Relaxed structures from a DFT study of these cases:
- HfCl4 adsorbed on a full inhibitor layer of (dimethylamino)trimethylsilane (bound by SiMe3(NMe2) + H* → SiC3H9* + C2H7N; 3.0 per nm²) on hydroxylated monoclinic ZrO2(-111), with 4.5 bridging OH per nm²
- the reaction O-[C3H9Si]* + HfCl4 → O-HfCl3* + [C3H9Si]Cl at a full inhibitor layer of (dimethylamino)trimethylsilane (bound by SiMe3(NMe2) + H* → SiC3H9* + C2H7N; 3.0 per nm²) on hydroxylated monoclinic ZrO2(-111), with 4.5 bridging OH per nm²
- the reaction O-H* + HfCl4 → O-HfCl3* + HCl at a full inhibitor layer of (dimethylamino)trimethylsilane (bound by SiMe3(NMe2) + H* → SiC3H9* + C2H7N; 3.0 per nm²) on hydroxylated monoclinic ZrO2(-111), with 4.5 bridging OH per nm²
- HfCl4 adsorbed on a full inhibitor layer of (dimethylamino)trimethylsilane (bound by SiMe3(NMe2) + H* → SiC3H9* + C2H7N; 3.0 per nm²), less one molecule per cell, on hydroxylated monoclinic ZrO2(-111), with 4.5 bridging OH per nm²
- the reaction O-H* + HfCl4 → O-HfCl3* + HCl at a full inhibitor layer of (dimethylamino)trimethylsilane (bound by SiMe3(NMe2) + H* → SiC3H9* + C2H7N; 3.0 per nm²), less one molecule per cell, on hydroxylated monoclinic ZrO2(-111), with 4.5 bridging OH per nm²
- the reaction O-[C3H9Si]* + HfCl4 → O-HfCl3* + [C3H9Si]Cl at a full inhibitor layer of (dimethylamino)trimethylsilane (bound by SiMe3(NMe2) + H* → SiC3H9* + C2H7N; 3.0 per nm²), less one molecule per cell, on hydroxylated monoclinic ZrO2(-111), with 4.5 bridging OH per nm²

They can include metastable forms and reference structures, such as a clean host or a free molecule. Learned potentials proposed many of the starting structures, and made any amorphous part.

A slab (C6Cl3H27HfO78Si2Zr36), relaxed in r2SCAN+rVV10 with the first 45 atoms held:
153
Lattice="11.9703 0 0 -4.9808 11.1149 0 0 0 27.5" pbc="T T F"
H 0.136 2.003 6.001
H 6.455 5.707 6.001
H 0.808 9.414 6
H 7.439 2.711 6.131
H 1.79 6.416 6.131
H -3.862 10.115 6.135
O -0.314 2.757 6.399
O 6.005 6.461 6.4
O 0.357 10.167 6.4
O 7.946 3.331 6.665
O 2.297 7.037 6.664
O -3.355 10.739 6.665
O 10.665 0.424 7.316
O 5.014 4.129 7.315
O -0.636 7.834 7.316
O 4.149 0.677 7.63
O 8.146 0.699 7.563
Zr 9.684 2.355 7.648
O -1.501 4.382 7.631
O 2.496 4.404 7.561
Zr 4.033 6.059 7.648
O -3.155 8.109 7.562
O 4.819 8.087 7.63
Zr -1.617 9.764 7.647
Zr 3.741 2.632 8.046
Zr -1.91 6.337 8.046
Zr 4.411 10.042 8.046
Zr 6.226 0.108 8.101
Zr 0.575 3.813 8.1
Zr 6.894 7.518 8.101
O 1.751 2.014 8.175
O 8.07 5.719 8.178
O 2.42 9.424 8.178
Zr 0.501 0.4 8.405
Zr 6.821 4.106 8.405
Zr 1.17 7.811 8.405
O 5.89 2.14 8.743
O 0.24 5.845 8.743
O 6.559 9.55 8.743
O -0.659 2.231 9.026
O 5.661 5.936 9.027
O 0.01 9.641 9.027
O 8.57 3.07 9.241
O 2.919 6.775 9.241
O -2.731 10.48 9.241
O 3.797 3.04 10.002
O -1.846 6.721 9.988
O 4.479 10.466 9.969
O 6.673 0.187 10.309
O 1.037 3.892 10.314
O 7.351 7.591 10.297
O 0.246 0.319 10.536
O 6.572 4.034 10.535
O 0.913 7.733 10.543
Zr 6.214 9.432 10.84
Zr 5.535 2.06 10.873
Zr -0.082 5.729 10.861
O 4.249 0.474 11.025
O -1.408 4.17 11.017
O 4.901 7.868 10.979
Zr 6.045 6.039 11.129
Zr -0.245 2.324 11.153
Zr 0.39 9.751 11.159
Zr 8.626 3.556 11.255
Zr 2.959 7.246 11.266
Zr -2.687 10.988 11.252
O -1.549 9.148 11.43
Zr 8.416 0.168 11.546
O 9.769 1.73 11.477
O 4.108 5.451 11.457
Zr 2.778 3.867 11.647
Zr -2.861 7.565 11.57
O 1.829 1.891 11.892
O 8.11 5.576 11.893
O 2.448 9.288 11.888
O 7.303 2.002 12.068
O 1.651 5.704 12.082
O -3.999 9.375 12.053
O 5.095 10.197 12.408
O 4.584 2.948 12.503
O -1.099 6.632 12.467
O -0.093 2.996 13.11
O 6.163 6.651 13.134
O 0.488 10.266 13.212
O 8.987 3.677 13.448
O -2.303 11.036 13.355
O 3.29 7.374 13.466
O 8.141 0.097 13.689
O 0.133 0.253 13.682
O -3.166 7.508 13.691
O 2.491 3.823 13.777
Zr 7.864 5.51 14.043
Zr 2.251 9.213 14.019
Zr 1.517 1.726 14.094
Zr -3.623 9.556 14.219
Zr 7.831 2.095 14.319
O 6.609 3.893 14.306
Zr 5.261 10.771 14.311
Zr 2.088 5.835 14.441
Zr -1.095 7.052 14.423
O 0.89 7.725 14.355
Zr 4.575 3.392 14.498
Zr -1.188 3.648 14.603
O 0.107 5.277 14.662
Zr 5.102 7.329 14.667
Zr -0.709 10.959 14.69
O 9.908 1.667 14.801
O 6.473 9.042 14.757
O 5.811 1.426 14.887
O 4.224 5.415 14.885
O 3.376 1.747 14.955
O -1.609 9.08 14.966
O -2.347 5.46 15.127
O 4.019 9.153 15.103
O 1.433 0.008 15.711
O 0.381 2.658 15.705
O 6.827 6.434 15.668
O 1.356 10.261 15.857
O 7.849 2.085 16.336
H 0.22 1.982 16.373
O 2.167 6.267 16.379
H 2.024 0.011 16.478
H 1.235 9.592 16.547
Hf 6.305 1.163 16.917
H -1.016 6.312 16.905
H -0.402 8.008 16.888
H -2.96 8.26 17.002
Cl 5.014 3.248 17.276
Si 7.084 6.679 17.301
H 7.497 9.129 17.306
C -0.403 7.055 17.431
Cl -0.972 11.063 17.385
H 4.873 7.825 17.5
H 7.658 4.281 17.609
C 8.074 8.239 17.567
H 4.718 6.089 17.822
Si 1.326 6.393 17.779
H 0.68 4.016 17.867
H 9.043 5.329 17.93
C 5.364 6.958 17.967
C 7.963 5.228 18.056
H -0.936 7.262 18.363
H 2.454 8.517 18.471
C 1.176 4.706 18.554
H -3.617 8.329 18.622
H 2.164 4.293 18.773
Cl 7.183 0.226 18.928
H 5.387 7.19 19.035
C 2.139 7.588 18.954
H 7.757 5.173 19.129
H 3.022 7.149 19.421
H 0.607 4.734 19.487
H 1.445 7.864 19.752
